Relaxed structures from a DFT study of the reaction NH* → H* + N* on Rh(111) precovered with 7.9 NH per nm²

They can include metastable forms and reference structures, such as a clean host or a free molecule. Learned potentials proposed many of the starting structures, and made any amorphous part.

A slab (H8N8Rh64), relaxed in rev-vdW-DF2 with the first 32 atoms held:
80
Lattice="10.7803 0 0 -5.3901 9.336 0 0 0 22.5" pbc="T T F"
Rh 0 1.556 6
Rh 2.695 1.556 6
Rh 5.39 1.556 6
Rh 8.085 1.556 6
Rh -1.347 3.89 6
Rh 1.347 3.89 6
Rh 4.043 3.89 6
Rh 6.738 3.89 6
Rh -2.695 6.224 6
Rh 0 6.224 6
Rh 2.695 6.224 6
Rh 5.39 6.224 6
Rh -4.043 8.558 6
Rh -1.348 8.558 6
Rh 1.348 8.558 6
Rh 4.043 8.558 6
Rh 1.347 0.778 8.2
Rh 4.043 0.778 8.2
Rh 6.738 0.778 8.2
Rh 9.433 0.778 8.2
Rh 0 3.112 8.2
Rh 2.695 3.112 8.2
Rh 5.39 3.112 8.2
Rh 8.085 3.112 8.2
Rh -1.347 5.446 8.2
Rh 1.347 5.446 8.2
Rh 4.043 5.446 8.2
Rh 6.738 5.446 8.2
Rh -2.695 7.78 8.2
Rh 0 7.78 8.2
Rh 2.695 7.78 8.2
Rh 5.39 7.78 8.2
Rh 2.702 0.005 10.37
Rh 5.388 0.001 10.362
Rh 8.095 0.001 10.391
Rh -1.343 2.339 10.402
Rh 1.341 2.332 10.366
Rh 4.048 2.334 10.358
Rh 6.749 2.335 10.369
Rh -2.691 4.669 10.396
Rh -0.003 4.67 10.359
Rh 2.682 4.659 10.383
Rh 5.395 4.665 10.377
Rh -1.352 6.993 10.402
Rh 1.35 6.994 10.361
Rh 4.046 7.003 10.365
Rh 6.726 7.002 10.353
Rh 5.385 9.334 10.394
Rh 4.008 3.861 12.493
Rh 1.324 8.55 12.523
Rh -4.013 8.57 12.539
Rh 2.742 1.576 12.578
Rh 5.372 1.576 12.573
Rh -1.317 3.94 12.564
Rh 2.722 6.2 12.553
Rh 0.029 1.532 12.7
Rh 8.081 1.554 12.702
Rh 6.751 3.845 12.691
Rh -2.737 6.244 12.742
Rh 5.344 6.19 12.729
Rh 0.02 6.253 12.728
Rh 4.034 8.538 12.707
Rh 1.376 3.906 12.75
Rh -1.325 8.631 12.759
N 9.441 0.772 13.914
N 1.464 2.262 13.882
N 6.65 2.271 13.893
N -0.071 4.669 13.892
N 6.696 5.377 13.916
N 3.938 6.956 13.905
N -2.771 7.888 13.879
N 0.117 7.857 13.898
H 9.44 0.768 14.942
H 1.487 2.253 14.909
H 6.623 2.272 14.921
H -0.102 4.616 14.918
H 6.696 5.377 14.944
H 3.898 6.928 14.932
H -2.837 7.883 14.904
H 0.159 7.876 14.924
